Relaxed structures: R-3m RbLuSe2(0001) on P63/mmc Mg3BN3(10-10)

8 cells of RbLuSe2(0001) on 2 of Mg3BN3(10-10), with [1-100] along [1-210]; the film is strained by −1.1% and −2.8% in the plane and +1.2% along its normal. The learned potential PET-MAD placed the film on the substrate, for up to three pairs of terminations. DFT then relaxed up to 6 Å on each side of the interface, with the rest of the substrate held and the rest of the film rigid, and the same atoms of each slab alone.

The interface (24 B, 24 Lu, 72 Mg, 72 N, 24 Rb and 48 Se atoms), relaxed in r2SCAN+rVV10:
264
Lattice="7.0422 0 0 0 15.99 0 0 0 56" pbc="T T F"
Mg 3.517 2.034 6.566
Mg 7.038 2.034 6.566
N 3.517 3.999 6.569
N 7.038 3.999 6.569
Mg 3.52 5.965 6.575
Mg 7.041 5.965 6.575
N 1.758 1.241 7.358
N 5.279 1.241 7.358
N 1.761 6.767 7.359
N 5.282 6.767 7.359
B 1.76 8.129 7.425
B 5.281 8.129 7.425
B 1.76 15.868 7.429
B 5.281 15.868 7.429
Mg 1.758 3.993 7.496
Mg 5.279 3.993 7.496
N 1.76 9.441 7.574
N 5.281 9.441 7.574
Mg 1.76 11.977 7.639
Mg 5.281 11.977 7.639
N 1.761 14.557 7.576
N 5.282 14.557 7.576
Mg 0 9.927 8.509
Mg 3.521 9.927 8.509
N -0.001 11.991 8.486
N 3.52 11.991 8.486
Mg 0 14.053 8.499
Mg 3.522 14.053 8.499
Mg 1.759 1.943 9.468
Mg 5.28 1.943 9.468
N 1.76 3.998 9.518
N 5.281 3.998 9.518
Mg 1.761 6.052 9.467
Mg 5.282 6.052 9.467
N 0.001 1.329 10.5
N 3.522 1.329 10.5
Mg 0 3.997 10.525
Mg 3.521 3.997 10.525
N 0.001 6.664 10.5
N 3.522 6.664 10.5
B 3.52 8.004 10.53
B 7.041 8.004 10.53
Mg 0.001 11.994 10.541
Mg 3.522 11.994 10.541
B 3.52 15.978 10.527
B 7.041 15.978 10.527
N 0.001 9.34 10.56
N 3.522 9.34 10.56
N 0 14.641 10.556
N 3.521 14.641 10.556
Mg 1.761 9.959 11.539
Mg 5.282 9.959 11.539
N 1.761 11.992 11.539
N 5.282 11.992 11.539
Mg 1.761 14.026 11.539
Mg 5.282 14.026 11.539
Mg 0 1.964 12.555
Mg 3.521 1.964 12.555
N 0 3.997 12.555
N 3.521 3.997 12.555
Mg 0 6.031 12.555
Mg 3.521 6.031 12.555
B 1.761 0 13.572
B 5.282 0 13.572
N 1.761 1.339 13.572
N 5.282 1.339 13.572
Mg 1.761 3.997 13.572
Mg 5.282 3.997 13.572
N 1.761 6.655 13.572
N 5.282 6.655 13.572
B 1.761 7.995 13.572
B 5.282 7.995 13.572
N 1.761 9.334 13.572
N 5.282 9.334 13.572
Mg 1.761 11.992 13.572
Mg 5.282 11.992 13.572
N 1.761 14.65 13.572
N 5.282 14.65 13.572
Mg 0 9.959 14.588
Mg 3.521 9.959 14.588
N 0 11.992 14.588
N 3.521 11.992 14.588
Mg 0 14.026 14.588
Mg 3.521 14.026 14.588
Mg 1.761 1.964 15.604
Mg 5.282 1.964 15.604
N 1.761 3.997 15.604
N 5.282 3.997 15.604
Mg 1.761 6.031 15.604
Mg 5.282 6.031 15.604
B 0 0 16.621
B 3.521 0 16.621
N 0 1.339 16.621
N 3.521 1.339 16.621
Mg 0 3.997 16.621
Mg 3.521 3.997 16.621
N 0 6.655 16.621
N 3.521 6.655 16.621
B 0 7.995 16.621
B 3.521 7.995 16.621
N 0 9.334 16.621
N 3.521 9.334 16.621
Mg 0 11.992 16.621
Mg 3.521 11.992 16.621
N 0 14.65 16.621
N 3.521 14.65 16.621
Mg 1.761 9.959 17.637
Mg 5.282 9.959 17.637
N 1.761 11.992 17.637
N 5.282 11.992 17.637
Mg 1.761 14.026 17.637
Mg 5.282 14.026 17.637
Mg 7.04 1.961 18.639
Mg 3.522 6.036 18.639
Mg 3.523 1.959 18.653
N 0 3.997 18.671
N 3.523 3.998 18.663
Mg 0.001 6.035 18.652
N 1.753 1.366 19.639
N 5.289 1.357 19.639
N 1.765 6.637 19.635
N 5.279 6.638 19.635
B 1.757 0.027 19.665
B 5.282 0.018 19.67
Mg 1.766 3.991 19.672
Mg 5.277 3.998 19.674
B 1.758 7.976 19.666
B 5.284 7.977 19.671
N 1.749 9.317 19.692
N 5.292 9.318 19.701
Mg 1.759 11.997 19.668
Mg 5.277 12.002 19.676
N 1.761 14.676 19.689
N 5.274 14.667 19.699
Mg 3.515 9.952 20.669
N 0.002 11.995 20.666
N 3.513 12.005 20.672
Mg 0.003 14.049 20.679
Mg 0.006 9.943 20.765
Mg 3.508 14.052 20.76
Mg 1.665 1.92 21.7
Mg 5.377 1.919 21.698
N 1.779 3.998 21.744
N 5.267 3.998 21.748
Mg 1.878 6.076 21.692
Mg 5.168 6.078 21.694
Mg 0.003 4.335 22.498
N 3.523 6.816 22.548
N -0.001 1.213 22.599
N 3.522 1.531 22.594
Mg 3.521 3.656 22.616
N 0.002 6.457 22.606
B 3.511 8.119 22.703
Mg 3.495 11.816 22.706
Mg 0.012 12.176 22.683
B 0.004 15.894 22.737
B 3.512 0.217 22.768
B 0.005 7.773 22.778
N 3.502 9.474 22.792
N 3.502 14.851 22.827
N 0.007 9.125 22.9
N 0.005 14.542 22.863
Mg 5.318 10.048 23.607
N 5.288 11.994 23.614
Mg 5.17 13.937 23.614
Mg 1.719 10.045 23.719
N 1.738 11.994 23.669
Mg 1.862 13.939 23.721
Rb 6.861 0.232 26.117
Rb 6.911 4.052 26.165
Rb 6.836 7.856 26.165
Rb 6.896 12.051 26.195
Se 4.524 0.063 28.228
Se 4.534 4.055 28.246
Se 4.514 8.042 28.249
Se 1.058 9.994 28.232
Se 1.065 14.1 28.227
Se 1.07 2.075 28.294
Se 1.067 6.025 28.308
Se 4.509 12.048 28.262
Lu 2.237 0.056 29.815
Lu 5.721 2.053 29.806
Lu 2.249 4.049 29.842
Lu 5.717 6.049 29.818
Lu 2.23 8.049 29.827
Lu 5.708 10.053 29.782
Lu 2.227 12.049 29.778
Lu 5.711 14.045 29.775
Se 6.919 0.049 31.344
Se 6.926 12.05 31.325
Se 3.408 2.047 31.376
Se 6.922 4.049 31.363
Se 3.403 6.053 31.383
Se 6.914 8.057 31.353
Se 3.388 10.056 31.359
Se 3.392 14.044 31.353
Rb 4.59 0.055 33.791
Rb 1.069 2.054 33.791
Rb 4.59 4.053 33.791
Rb 1.069 6.052 33.791
Rb 4.59 8.05 33.791
Rb 1.069 10.049 33.791
Rb 4.59 12.048 33.791
Rb 1.069 14.047 33.791
Se 2.238 0.056 36.228
Se 5.759 2.054 36.228
Se 2.238 4.053 36.228
Se 5.759 6.052 36.228
Se 2.238 8.051 36.228
Se 5.759 10.049 36.228
Se 2.238 12.048 36.228
Se 5.759 14.047 36.228
Lu 6.938 0.056 37.782
Lu 3.417 2.054 37.782
Lu 6.938 4.053 37.782
Lu 3.417 6.052 37.782
Lu 6.938 8.05 37.782
Lu 3.417 10.049 37.782
Lu 6.938 12.048 37.782
Lu 3.417 14.047 37.782
Se 4.595 0.054 39.335
Se 1.073 2.053 39.335
Se 4.595 4.052 39.335
Se 1.073 6.051 39.335
Se 4.595 8.049 39.335
Se 1.073 10.048 39.335
Se 4.595 12.047 39.335
Se 1.073 14.046 39.335
Rb 2.243 0.055 41.771
Rb 5.764 2.054 41.771
Rb 2.243 4.053 41.771
Rb 5.764 6.052 41.771
Rb 2.243 8.05 41.771
Rb 5.764 10.049 41.771
Rb 2.243 12.048 41.771
Rb 5.764 14.047 41.771
Se 6.953 0.054 44.166
Se 3.437 2.052 44.154
Se 6.953 4.052 44.166
Se 3.437 6.05 44.154
Se 6.953 8.049 44.166
Se 3.437 10.047 44.154
Se 6.953 12.047 44.166
Se 3.437 14.045 44.154
Lu 4.598 0.051 45.734
Lu 1.113 2.052 45.741
Lu 4.598 4.048 45.734
Lu 1.113 6.05 45.741
Lu 4.598 8.046 45.734
Lu 1.113 10.047 45.741
Lu 4.598 12.043 45.734
Lu 1.113 14.044 45.741
Se 2.302 0.053 47.308
Se 5.777 2.051 47.3
Se 2.302 4.051 47.308
Se 5.777 6.048 47.3
Se 2.302 8.048 47.308
Se 5.777 10.046 47.3
Se 2.302 12.046 47.308
Se 5.777 14.043 47.3
Rb 7.003 0.05 49.454
Rb 7.003 4.048 49.454
Rb 7.003 8.045 49.454
Rb 7.003 12.043 49.454

The strained slab of R-3m RbLuSe2(0001) alone (24 Lu, 24 Rb and 48 Se atoms), relaxed in r2SCAN+rVV10:
96
Lattice="7.0422 0 0 0 15.99 0 0 0 38.4" pbc="T T F"
Rb 6.885 0.058 7.58
Rb 6.884 4.056 7.58
Rb 6.885 8.053 7.58
Rb 6.884 12.052 7.58
Se 4.53 0.059 9.663
Se 1.063 2.057 9.681
Se 4.53 4.056 9.663
Se 1.063 6.055 9.681
Se 4.53 8.053 9.663
Se 1.063 10.052 9.681
Se 4.53 12.051 9.663
Se 1.063 14.05 9.682
Lu 2.24 0.059 11.232
Lu 5.719 2.057 11.218
Lu 2.24 4.056 11.232
Lu 5.719 6.055 11.218
Lu 2.24 8.053 11.232
Lu 5.719 10.052 11.218
Lu 2.24 12.051 11.232
Lu 5.719 14.05 11.218
Se 6.926 0.059 12.767
Se 3.4 2.057 12.784
Se 6.926 4.056 12.767
Se 3.4 6.055 12.784
Se 6.926 8.053 12.767
Se 3.4 10.052 12.784
Se 6.926 12.051 12.767
Se 3.4 14.05 12.785
Rb 4.599 0.058 15.211
Rb 1.078 2.057 15.211
Rb 4.599 4.055 15.211
Rb 1.078 6.054 15.211
Rb 4.599 8.053 15.211
Rb 1.078 10.052 15.211
Rb 4.599 12.05 15.211
Rb 1.078 14.049 15.211
Se 2.247 0.058 17.648
Se 5.768 2.057 17.648
Se 2.247 4.056 17.648
Se 5.768 6.054 17.648
Se 2.247 8.053 17.648
Se 5.768 10.052 17.648
Se 2.247 12.05 17.648
Se 5.768 14.049 17.648
Lu 6.948 0.058 19.202
Lu 3.426 2.057 19.202
Lu 6.948 4.055 19.202
Lu 3.426 6.054 19.202
Lu 6.948 8.053 19.202
Lu 3.426 10.052 19.202
Lu 6.948 12.05 19.202
Lu 3.426 14.049 19.202
Se 4.604 0.057 20.755
Se 1.083 2.055 20.755
Se 4.604 4.054 20.755
Se 1.083 6.053 20.755
Se 4.604 8.052 20.755
Se 1.083 10.05 20.755
Se 4.604 12.049 20.755
Se 1.083 14.048 20.755
Rb 2.252 0.058 23.191
Rb 5.773 2.057 23.191
Rb 2.252 4.055 23.191
Rb 5.773 6.054 23.191
Rb 2.252 8.053 23.191
Rb 5.773 10.052 23.191
Rb 2.252 12.05 23.191
Rb 5.773 14.049 23.191
Se 6.963 0.057 25.586
Se 3.446 2.055 25.575
Se 6.963 4.054 25.586
Se 3.446 6.052 25.575
Se 6.963 8.052 25.586
Se 3.446 10.05 25.575
Se 6.963 12.049 25.586
Se 3.446 14.047 25.575
Lu 4.608 0.053 27.155
Lu 1.122 2.054 27.161
Lu 4.608 4.051 27.155
Lu 1.122 6.052 27.161
Lu 4.608 8.048 27.155
Lu 1.122 10.049 27.161
Lu 4.608 12.046 27.155
Lu 1.122 14.047 27.161
Se 2.311 0.055 28.728
Se 5.787 2.053 28.721
Se 2.311 4.053 28.728
Se 5.787 6.051 28.721
Se 2.311 8.05 28.728
Se 5.787 10.048 28.721
Se 2.311 12.048 28.728
Se 5.787 14.046 28.721
Rb 7.012 0.053 30.874
Rb 7.012 4.05 30.874
Rb 7.012 8.047 30.874
Rb 7.012 12.045 30.874
